Relaxed structures from a DFT study of the aqueous cleavage of the Zr-N bond of Zr(OH)3-NHZr(OH)3 (a cluster model of the oxidised surface of a nitride of Zr) by HF with H3O⁺; 3 further explicit waters, its parts already together

They can include metastable forms and fragments. Learned potentials proposed many of the starting structures.

The reactants' complex (1 F, 17 H, 1 N, 10 O and 2 Zr atoms, charge +1, singlet), relaxed in B3LYP-D4 in a continuum of water:
31
pbc="F F F"
O -1.039 -2.356 -0.589
Zr -1.623 -0.722 -1.595
O -2.52 -0.686 -3.351
O -3.133 -0.19 -0.376
N -0.48 1.083 -0.961
Zr 1.365 0.823 0.347
O 0.673 -1.144 1.056
O 2.81 0.267 1.941
O 2.245 -0.022 -1.27
F 2.149 -1.855 2.924
O 0.32 -0.987 -2.791
O -0.086 1.482 1.954
O 2.112 2.609 0.314
O -2.336 0.186 2.184
H 0.091 -1.758 0.535
H -2.455 -1.308 -4.09
H -3.864 0.415 -0.566
H -0.145 1.555 -1.809
H 1.161 -1.603 1.821
H 3.142 0.938 2.557
H 2.911 0.445 -1.797
H -0.725 -3.173 -1.005
H -1.122 1.739 -0.506
H 0.354 -0.588 -3.675
H 1.143 -0.678 -2.3
H -0.281 2.427 2.049
H -0.959 0.981 2.068
H 2.626 -0.621 2.462
H 2.519 3.421 0.638
H -2.191 -0.69 2.574
H -2.657 0.011 1.258

The products' complex (1 F, 17 H, 1 N, 10 O and 2 Zr atoms, charge +1, singlet), relaxed in B3LYP-D4 in a continuum of water:
31
pbc="F F F"
O 3.497 -1.093 -0.863
Zr 1.868 -1.085 0.292
O 0.555 -2.338 -0.681
O 1.19 0.53 -1.161
N 2.774 0.772 1.482
Zr -2.773 0.158 -0.935
O -1.494 -1.431 -1.933
O -2.337 -0.995 0.671
O -1.265 1.49 -1.276
F -4.024 -0.377 -2.376
O 2.474 -2.284 1.702
O -4.037 1.359 -0.062
O -0.359 2.364 1.194
O 0.113 -0.254 1.4
H 3.735 -0.531 -1.613
H 0.353 -3.217 -0.328
H 1.611 0.598 -2.031
H 2.409 0.854 2.436
H -0.668 -1.798 -1.455
H 2.586 1.667 1.022
H -1.372 2.224 -1.901
H -0.786 -0.623 1.158
H 3.791 0.694 1.565
H -2.914 -0.978 1.449
H 0.259 0.897 -1.243
H -1.272 -1.347 -2.872
H -4.727 1.882 0.357
H -0.765 2.209 0.308
H -1.082 2.689 1.752
H -0.026 0.734 1.438
H 2.686 -2.772 2.504

An intermediate (1 F, 17 H, 1 N, 10 O and 2 Zr atoms, charge +1, singlet), relaxed in B3LYP-D4 in a continuum of water:
31
pbc="F F F"
O -2.51 -0.355 -1.181
Zr -1.277 1.235 -1.368
O 0.139 0.347 -2.486
O -2.557 2.63 -1.919
N -0.758 1.107 0.768
Zr 1.399 0.486 1.395
O 0.137 -1.264 2.152
O 2.912 -0.557 2.11
O 1.504 -0.757 -0.471
F 1.07 1.579 3.025
O 0.248 2.947 -1.23
O 2.182 1.973 0.257
O -1.651 -2.281 0.482
O 0.681 -3.29 -0.562
H -3.475 -0.304 -1.112
H 0.646 0.788 -3.184
H -2.482 3.327 -2.588
H -1.448 0.524 1.251
H -0.583 -1.657 1.576
H 3.201 -1.415 2.443
H 1.267 -1.727 -0.463
H 1.095 -3.891 0.077
H -0.854 2.039 1.188
H -0.055 3.805 -0.896
H 1.108 -0.381 -1.304
H 0.645 -2.012 2.504
H 3 1.884 -0.255
H -2.014 -1.59 -0.141
H -2.412 -2.776 0.82
H -0.215 -3.1 -0.196
H 1.058 2.688 -0.69
